Relaxed surfaces of PbGe3O8 (P-3m1)

Miller indices refer to the conventional cell with roughly a = 5.7 Å, c = 4.5 Å. A slab's termination, or an adsorbate's site, needn't be the most stable one. Unless it was free, the lattice is the bulk crystal's, which may come from another functional.

A (10-12) slab (30 Ge, 80 O and 10 Pb atoms), relaxed in r2SCAN+rVV10:
120
Lattice="10.8958 0 0 0 11.4304 0 0 0 24.7607" pbc="T T F"
Pb 10.753 11.396 7.094
O 2.562 5.692 7.253
O 2.177 11.381 7.375
O 7.078 0.035 7.526
O 1.87 2.804 7.645
O 6.357 10.417 7.588
O 1.995 8.564 7.676
O 6.561 4.087 7.944
O 6.537 6.856 8.144
Ge 3.068 4.243 8.239
Ge 3.028 1.343 8.307
O 4.202 2.757 8.263
Ge 3.142 7.069 8.279
Ge 3.11 10.018 8.337
O 4.297 8.552 8.36
O 10.546 1.435 8.718
O 10.495 4.173 8.697
O 10.629 7.198 8.725
O 10.605 9.941 8.729
O 4.21 11.426 8.682
Pb 6.551 2.11 8.769
O 4.27 5.579 8.917
Ge 6.076 5.39 8.981
Ge 0.739 2.885 9.155
Ge 0.83 8.52 9.182
Pb 6.464 8.65 9.25
O 8.448 2.733 9.746
O 8.553 8.59 9.7
O 2.079 1.518 9.816
O 2.104 4.153 9.755
O 8.397 5.721 9.836
O 2.206 7.22 9.803
O 2.135 9.861 9.838
O 8.432 11.389 9.848
Ge 9.545 4.237 10.215
Ge 9.657 7.119 10.234
Ge 9.593 1.405 10.363
Ge 9.629 9.978 10.356
O 6.197 4.539 10.644
O 6.126 1.284 10.819
O 10.707 2.82 10.847
O 6.141 7.081 10.831
O 6.101 10.086 10.846
O 10.764 8.579 10.86
O 10.63 5.672 10.953
O 10.666 11.412 10.976
Pb 1.835 5.685 11.302
Pb 1.883 0.004 11.365
Ge 7.345 11.405 11.413
Ge 7.458 5.765 11.504
O 4.018 5.723 11.716
O 3.973 2.871 11.781
O 3.96 8.59 11.825
O 8.578 4.36 11.903
O 8.627 7.088 11.934
O 8.564 10.082 11.941
O 4.006 11.38 11.867
O 8.574 1.278 11.972
Ge 5.097 4.312 12.303
Ge 5.102 1.429 12.38
Ge 5.102 7.144 12.38
Ge 5.107 9.976 12.457
O 1.63 1.58 12.789
O 1.64 4.206 12.819
O 1.577 7.2 12.826
O 6.197 2.908 12.894
O 6.244 5.698 12.936
O 1.626 9.928 12.857
O 6.186 8.565 13.045
O 6.23 11.417 12.98
Ge 2.859 2.883 13.348
Ge 2.746 8.523 13.256
Pb 8.321 2.854 13.395
Pb 8.368 8.603 13.458
O 10.434 2.876 13.785
O 10.47 8.616 13.807
O 10.393 0.038 13.913
O 4.078 1.574 13.942
O 4.103 4.202 13.915
O 10.336 5.709 13.901
O 4.063 7.207 13.929
O 4.007 9.749 14.117
Ge 0.611 1.453 14.398
Ge 0.575 4.31 14.404
Ge 0.546 7.169 14.527
Ge 0.659 10.051 14.546
O 8.124 1.34 14.944
O 1.772 2.899 14.912
O 8.069 4.427 14.923
O 1.807 8.567 14.924
O 1.756 0.124 15.015
O 7.998 7.068 14.958
O 8.1 10.135 15.006
O 1.651 5.698 15.061
Pb 3.739 5.638 15.511
Ge 9.374 5.768 15.578
Ge 9.465 11.403 15.605
O 5.934 8.71 15.843
Ge 4.128 8.898 15.78
Pb 3.653 0.747 15.991
O 10.554 1.423 16.043
O 10.495 4.347 16.032
O 10.471 7.09 16.036
O 5.994 2.862 16.079
O 10.605 10.115 16.064
Ge 7.094 4.27 16.423
O 5.907 5.736 16.401
O 6.002 0.101 16.498
Ge 7.176 1.515 16.454
Ge 7.061 7.219 16.482
Ge 7.136 10.045 16.522
O 3.667 7.432 16.617
O 3.643 10.201 16.816
O 8.334 0.054 17.116
O 8.208 5.724 17.084
O 3.126 2.823 17.235
O 3.846 3.871 17.173
O 8.027 2.907 17.386
O 7.641 8.596 17.508
Pb 10.347 2.892 17.667

A (0001) slab (18 Ge, 48 O and 6 Pb atoms), relaxed in r2SCAN+rVV10:
72
Lattice="5.7152 0 0 0 9.899 0 0 0 28.0783" pbc="T T F"
Pb 0 0.068 7.094
O 0.778 5.844 8.242
O 4.937 5.844 8.242
O 2.858 8.222 8.444
O 1.519 0.808 8.492
O 4.197 0.808 8.492
O 0 8.229 8.481
O 0 3.249 8.602
O 2.858 3.166 8.554
Ge 1.387 7.43 9.42
Ge 4.328 7.43 9.42
Ge 1.484 2.423 9.452
Ge 4.231 2.423 9.452
Ge 2.858 9.867 9.495
Ge 0 4.828 9.686
O 2.858 6.462 10.118
O 2.858 1.542 10.506
O 0 1.737 10.514
O 0 6.577 10.467
O 1.561 8.912 10.522
O 4.154 8.912 10.522
O 1.358 4.047 10.568
O 4.357 4.047 10.568
Pb 0 9.891 11.723
Pb 2.858 4.951 11.792
O 1.508 0.858 13.047
O 4.208 0.858 13.047
O 2.858 3.17 13.015
O 1.322 5.852 12.996
O 4.394 5.852 12.996
O 0 8.163 13.04
O 0 3.302 13.085
O 2.858 8.247 13.092
Ge 2.858 0.008 14.032
Ge 1.429 2.475 14.039
Ge 4.286 2.475 14.039
Ge 0 4.942 14.047
Ge 1.429 7.424 14.039
Ge 4.286 7.424 14.039
O 2.858 1.648 14.994
O 1.35 4.091 15.031
O 4.365 4.091 15.031
O 0 6.601 14.986
O 2.858 6.686 15.038
O 0 1.78 15.063
O 1.536 8.997 15.082
O 4.179 8.997 15.082
Pb 0 9.898 16.286
Pb 2.858 4.958 16.355
O 1.5 0.902 17.51
O 4.216 0.902 17.51
O 2.858 3.212 17.564
O 0 3.407 17.572
O 1.296 5.936 17.556
O 4.419 5.936 17.556
O 2.858 8.272 17.612
O 0 8.387 17.961
Ge 2.858 0.121 18.392
Ge 1.373 2.527 18.627
Ge 4.342 2.527 18.627
Ge 0 4.982 18.583
Ge 1.471 7.419 18.658
Ge 4.245 7.419 18.658
O 2.858 1.701 19.476
O 0 1.784 19.525
O 1.339 4.141 19.587
O 4.376 4.141 19.587
O 0 6.627 19.634
O 2.858 6.619 19.598
O 2.08 9.004 19.837
O 3.636 9.004 19.837
Pb 2.858 4.881 20.985

A (10-10) slab (9 Ge, 24 O and 3 Pb atoms), relaxed in r2SCAN+rVV10 with the first 12 atoms held:
36
Lattice="4.5528 0 0 0 5.7152 0 0 0 28.4988" pbc="T T F"
O 1.326 2.858 12.16
O 1.26 0 12.27
Ge 2.276 1.429 12.984
Ge 2.276 4.286 12.984
O 3.293 2.858 13.699
O 3.227 0 13.809
O 1.26 1.333 14.579
O 1.26 4.382 14.579
Ge 2.276 0 15.459
Pb 0 2.858 15.459
O 3.293 1.333 16.339
O 3.293 4.382 16.339
O 1.783 2.858 7.039
O 1.506 0 7.188
Ge 2.215 1.418 8.051
Ge 2.215 4.297 8.051
O 3.427 0 8.615
O 3.294 2.858 8.947
O 1.28 1.533 9.631
O 1.28 4.182 9.631
Pb 4.552 0 10.491
Ge 2.338 2.858 10.52
O 3.304 1.51 11.405
O 3.304 4.206 11.405
O 1.332 0 17.132
O 1.268 2.858 17.261
Ge 2.297 1.429 17.95
Ge 2.297 4.286 17.95
O 3.364 0 18.576
O 3.352 2.858 18.667
O 1.446 1.526 19.64
O 1.446 4.19 19.64
Pb 4.552 0 20.342
Ge 2.751 2.858 20.419
O 3.536 1.551 21.334
O 3.536 4.164 21.334

A (0001) slab (30 Ge, 80 O and 10 Pb atoms), relaxed in r2SCAN+rVV10 with the first 42 atoms held:
120
Lattice="5.7152 0 0 0 9.899 0 0 0 37.1839" pbc="T T F"
O 2.858 1.65 14.99
O 0 6.599 14.99
O 0 1.76 15.056
O 1.333 4.069 15.056
O 4.382 4.069 15.056
O 2.858 6.71 15.056
O 1.524 9.019 15.056
O 4.191 9.019 15.056
Pb 0 0 16.316
Pb 2.858 4.95 16.316
O 1.524 0.88 17.576
O 4.191 0.88 17.576
O 2.858 3.189 17.576
O 0 3.3 17.641
O 1.333 5.83 17.576
O 4.382 5.83 17.576
O 0 8.139 17.576
O 2.858 8.249 17.641
Ge 2.858 0 18.592
Ge 1.429 2.475 18.592
Ge 4.286 2.475 18.592
Ge 0 4.95 18.592
Ge 1.429 7.424 18.592
Ge 4.286 7.424 18.592
O 2.858 1.65 19.543
O 0 6.599 19.543
O 0 1.76 19.608
O 1.333 4.069 19.608
O 4.382 4.069 19.608
O 2.858 6.71 19.608
O 1.524 9.019 19.608
O 4.191 9.019 19.608
Pb 0 0 20.868
Pb 2.858 4.95 20.868
O 1.524 0.88 22.128
O 4.191 0.88 22.128
O 2.858 3.189 22.128
O 1.333 5.83 22.128
O 4.382 5.83 22.128
O 0 8.139 22.128
O 0 3.3 22.194
O 2.858 8.249 22.194
Pb 0 0.068 7.092
O 0.778 5.846 8.242
O 4.937 5.846 8.242
O 2.858 8.222 8.443
O 1.519 0.81 8.489
O 4.196 0.81 8.489
O 0 8.231 8.48
O 2.858 3.169 8.555
O 0 3.252 8.603
Ge 1.387 7.432 9.419
Ge 4.329 7.432 9.419
Ge 1.484 2.423 9.451
Ge 4.231 2.423 9.451
Ge 2.858 9.868 9.493
Ge 0 4.83 9.688
O 2.858 6.464 10.119
O 2.858 1.544 10.503
O 0 1.737 10.511
O 0 6.578 10.469
O 1.561 8.915 10.52
O 4.154 8.915 10.52
O 1.357 4.048 10.57
O 4.358 4.048 10.57
Pb 0 9.89 11.724
Pb 2.858 4.957 11.789
O 1.515 0.867 13.03
O 4.2 0.867 13.03
O 2.858 3.185 13.028
O 1.33 5.843 13.016
O 4.385 5.843 13.016
O 0 8.15 13.026
O 0 3.303 13.091
O 2.858 8.24 13.084
Ge 2.858 0.004 14.029
Ge 1.429 2.465 14.034
Ge 4.286 2.465 14.034
Ge 1.427 7.435 14.043
Ge 4.288 7.435 14.043
Ge 0 4.945 14.051
Ge 2.858 0.005 23.133
Ge 1.43 7.414 23.141
Ge 4.285 7.414 23.141
Ge 1.429 2.484 23.15
Ge 4.286 2.484 23.15
Ge 0 4.946 23.155
O 2.858 1.646 24.093
O 0 6.609 24.1
O 0 1.764 24.156
O 1.343 4.082 24.154
O 4.373 4.082 24.154
O 2.858 6.699 24.158
O 1.528 9.006 24.168
O 4.188 9.006 24.168
Pb 0 9.892 25.395
Pb 2.858 4.959 25.46
O 1.5 0.901 26.613
O 4.215 0.901 26.613
O 2.858 3.213 26.673
O 0 3.405 26.68
O 1.296 5.934 26.664
O 4.419 5.934 26.664
O 2.858 8.271 26.715
O 0 8.384 27.065
Ge 2.858 0.12 27.496
Ge 1.374 2.526 27.733
Ge 4.342 2.526 27.733
Ge 0 4.98 27.69
Ge 1.471 7.417 27.765
Ge 4.244 7.417 27.765
O 2.858 1.698 28.581
O 0 1.78 28.629
O 1.338 4.14 28.695
O 4.377 4.14 28.695
O 0 6.627 28.741
O 2.858 6.617 28.703
O 2.08 9.002 28.942
O 3.636 9.002 28.942
Pb 2.858 4.881 30.092

A (10-12) slab (48 Ge, 128 O and 16 Pb atoms), relaxed in r2SCAN+rVV10 with the first 68 atoms held:
192
Lattice="10.8958 0 0 0 11.4304 0 0 0 30.9651" pbc="T T F"
O 6.249 0 12.899
O 1.629 1.524 12.859
O 1.629 4.191 12.859
O 6.249 5.715 12.899
O 1.629 7.24 12.859
O 1.629 9.906 12.859
O 6.176 2.858 13.005
O 6.176 8.573 13.005
Ge 2.854 2.858 13.414
Pb 8.301 2.858 13.414
Ge 2.854 8.573 13.414
Pb 8.301 8.573 13.414
O 10.427 2.858 13.824
O 10.427 8.573 13.824
O 10.354 0 13.929
O 10.354 5.715 13.929
O 4.078 1.524 13.97
O 4.078 4.191 13.97
O 4.078 7.24 13.97
O 4.078 9.906 13.97
Ge 0.605 1.429 14.448
Ge 0.605 4.286 14.448
Ge 0.605 7.144 14.448
Ge 0.605 10.002 14.448
O 8.028 1.333 14.927
O 8.028 4.382 14.927
O 8.028 7.049 14.927
O 8.028 10.097 14.927
O 1.752 2.858 14.968
O 1.752 8.573 14.968
O 1.679 0 15.073
O 1.679 5.715 15.073
Pb 3.805 0 15.483
Ge 9.253 0 15.483
Pb 3.805 5.715 15.483
Ge 9.253 5.715 15.483
O 5.93 0 15.892
O 5.93 5.715 15.892
O 10.477 1.333 16.038
O 5.858 2.858 15.997
O 10.477 4.382 16.038
O 10.477 7.049 16.038
O 5.858 8.573 15.997
O 10.477 10.097 16.038
Ge 7.004 1.429 16.517
Ge 7.004 4.286 16.517
Ge 7.004 7.144 16.517
Ge 7.004 10.002 16.517
O 8.151 0 17.036
O 3.532 1.524 16.995
O 3.532 4.191 16.995
O 8.151 5.715 17.036
O 3.532 7.24 16.995
O 3.532 9.906 16.995
O 8.078 2.858 17.141
O 8.078 8.573 17.141
Ge 4.756 2.858 17.551
Pb 10.204 2.858 17.551
Ge 4.756 8.573 17.551
Pb 10.204 8.573 17.551
O 1.434 2.858 17.96
O 1.434 8.573 17.96
O 1.361 0 18.066
O 5.98 1.524 18.106
O 5.98 4.191 18.106
O 1.361 5.715 18.066
O 5.98 7.24 18.106
O 5.98 9.906 18.106
Pb 10.752 11.402 7.105
O 2.576 5.686 7.263
O 2.171 11.385 7.385
O 7.101 0.02 7.5
O 6.379 10.403 7.554
O 1.884 2.808 7.66
O 2.002 8.56 7.679
O 6.565 4.09 7.939
O 6.545 6.836 8.129
Ge 3.039 1.342 8.312
O 4.215 2.757 8.278
Ge 3.08 4.242 8.259
Ge 3.147 7.066 8.285
Ge 3.116 10.017 8.329
O 4.304 8.547 8.356
O 10.572 1.436 8.735
Pb 6.573 2.111 8.745
O 10.521 4.177 8.716
O 10.645 7.193 8.727
O 10.62 9.939 8.737
O 4.225 11.42 8.653
O 4.273 5.579 8.938
Ge 6.074 5.383 8.987
Ge 0.762 2.888 9.175
Ge 0.844 8.515 9.193
Pb 6.475 8.636 9.22
O 8.471 2.736 9.743
O 8.561 8.584 9.686
O 2.099 1.522 9.83
O 2.121 4.156 9.781
O 8.414 5.707 9.825
O 2.214 7.217 9.811
O 2.149 9.856 9.837
O 8.455 11.399 9.831
Ge 9.56 4.231 10.226
Ge 9.664 7.113 10.226
Ge 9.612 1.41 10.371
Ge 9.633 9.972 10.351
O 6.197 4.518 10.651
O 6.156 1.335 10.798
O 6.127 7.073 10.801
O 6.108 10.1 10.787
O 10.727 2.819 10.866
O 10.766 8.573 10.865
O 10.642 5.677 10.976
O 10.675 11.405 10.991
Pb 1.847 5.696 11.334
Pb 1.888 11.424 11.359
Ge 7.36 11.423 11.379
Ge 7.451 5.746 11.475
O 4.019 0.002 11.748
O 3.967 2.872 11.835
O 4.016 5.708 11.758
O 8.579 4.355 11.908
O 8.622 7.071 11.911
O 3.95 8.577 11.851
O 8.564 10.079 11.919
O 8.591 1.283 11.971
Ge 5.104 1.432 12.353
Ge 5.097 4.299 12.369
Ge 5.096 7.151 12.369
Ge 5.101 10.002 12.383
Ge 2.513 1.416 18.596
Ge 2.505 4.284 18.612
Ge 2.508 7.144 18.582
Ge 2.513 9.994 18.596
O 9.914 4.432 18.994
O 9.941 7.067 19.046
O 9.926 1.36 19.057
O 3.642 2.844 19.13
O 3.66 8.568 19.114
O 9.883 10.075 19.054
O 3.594 0.007 19.207
O 3.591 5.713 19.218
Ge 0.158 11.4 19.49
Pb 5.762 0.02 19.631
Ge 0.249 5.722 19.586
Pb 5.721 5.721 19.606
O 7.863 0.038 19.989
O 7.83 5.741 19.974
O 7.778 2.897 20.099
O 7.739 8.573 20.101
O 1.453 4.381 20.167
O 1.501 7.045 20.178
O 1.482 10.073 20.164
O 1.412 1.197 20.314
Ge 8.894 4.305 20.594
Ge 8.872 7.173 20.614
Ge 8.945 1.485 20.739
Ge 8.841 10.033 20.739
O 10.091 0.008 21.14
O 5.51 4.193 21.135
O 10.05 5.747 21.134
O 5.46 7.29 21.128
O 5.488 1.559 21.184
O 10.035 2.979 21.222
O 5.396 9.928 21.154
O 9.944 8.562 21.279
Pb 1.134 8.509 21.745
Ge 6.848 2.827 21.79
Ge 6.766 8.63 21.772
O 3.336 0.136 22.027
Ge 1.536 0.332 21.978
O 7.984 1.538 22.249
Pb 1.036 3.604 22.22
O 7.933 4.279 22.23
O 7.885 7.206 22.228
O 7.86 9.952 22.238
O 3.384 5.726 22.312
Ge 4.494 7.129 22.636
O 3.306 8.599 22.609
Ge 4.53 1.473 22.706
O 3.395 2.959 22.687
Ge 4.57 4.373 22.653
Ge 4.462 10.079 22.68
O 1.065 10.31 22.837
O 1.044 1.625 23.026
O 5.725 2.907 23.305
O 5.607 8.586 23.286
O 1.23 6.742 23.412
O 0.508 5.695 23.465
O 5.438 5.76 23.58
O 5.034 0.029 23.702
Pb 7.753 5.744 23.861
